ZrNbWPd (Immm)

ZrNbWPd was modelled from Nb2WPd (Cmmm; itself a constructed crystal) by replacing 50% of the Nb by Zr in an ordered pattern.

How was it computed?
We optimised the atoms and lattice with plane-wave r2SCAN, keeping the symmetry. For comparison we relaxed it with the hybrid HSE06 and PBEsol.

Computing times, on virtual CPUs of a shared AMD EPYC server
Method | k-points | One run
r2SCAN | 11×11×11 | 94 s on 2 CPUs
PBEsol | 11×11×11 | 92 s on 1 CPU
r2SCAN+SOC | 11×11×11 | 97 s on 6 CPUs
HSE06 | 9×9×9 | 64 s on 16 CPUs
One run is the wall time to compute the 8-atom cell from scratch, at fixed geometry with those k-points, plus any analysis of its bands, orbitals and charges, which differs between methods.

HSE06 tends to make a metal's bands too wide and its moments too large, so a GGA is often nearer to measurement. The density of states is a broadened average over interpolated bands, and can be 20% or more from the value at the Fermi level itself.

Where are the atoms?
The crystal is orthorhombic (Immm). Its primitive cell in POSCAR format:
ZrNbWPd
1.0
-3.4097 0 0
0 -4.5203 0
1.7049 2.2602 9.0025
Zr Nb Pd W
2 2 2 2
Direct
0.1303 0.1303 0.2606
0.8697 0.8697 0.7394
0.6221 0.6221 0.2442
0.3779 0.3779 0.7558
0.7556 0.2556 0.5111
0.2444 0.7444 0.4889
0.5 0 0
0 0.5 0

What does the calculation predict?
Property | r2SCAN | HSE06 | PBEsol
Formation energy (eV/atom) | −0.147 | −0.168 | −0.171
Volume per atom (Å³) | 17.34 | 17.23 | 16.93
Bulk modulus (GPa) | n/a | n/a | 191
Density of states within 0.4 eV of E_F (states/eV per atom) | 0.81 | 0.65 | 0.83
Shear modulus (GPa) | n/a | n/a | 60
Debye temperature from elasticity (K) | n/a | n/a | 297

It has no band gap in r2SCAN. It has none in HSE06 either. The machine-learned potential SevenNet-l3i5 has no result, as it relaxes the crystal to another structure.

What is known of its stability?
At 0 K, r2SCAN finds no imaginary vibration at the zone centre. Its r2SCAN energy of mixing from Nb2WPd and Zr2WPd in the Cmmm structure is +16 meV/atom.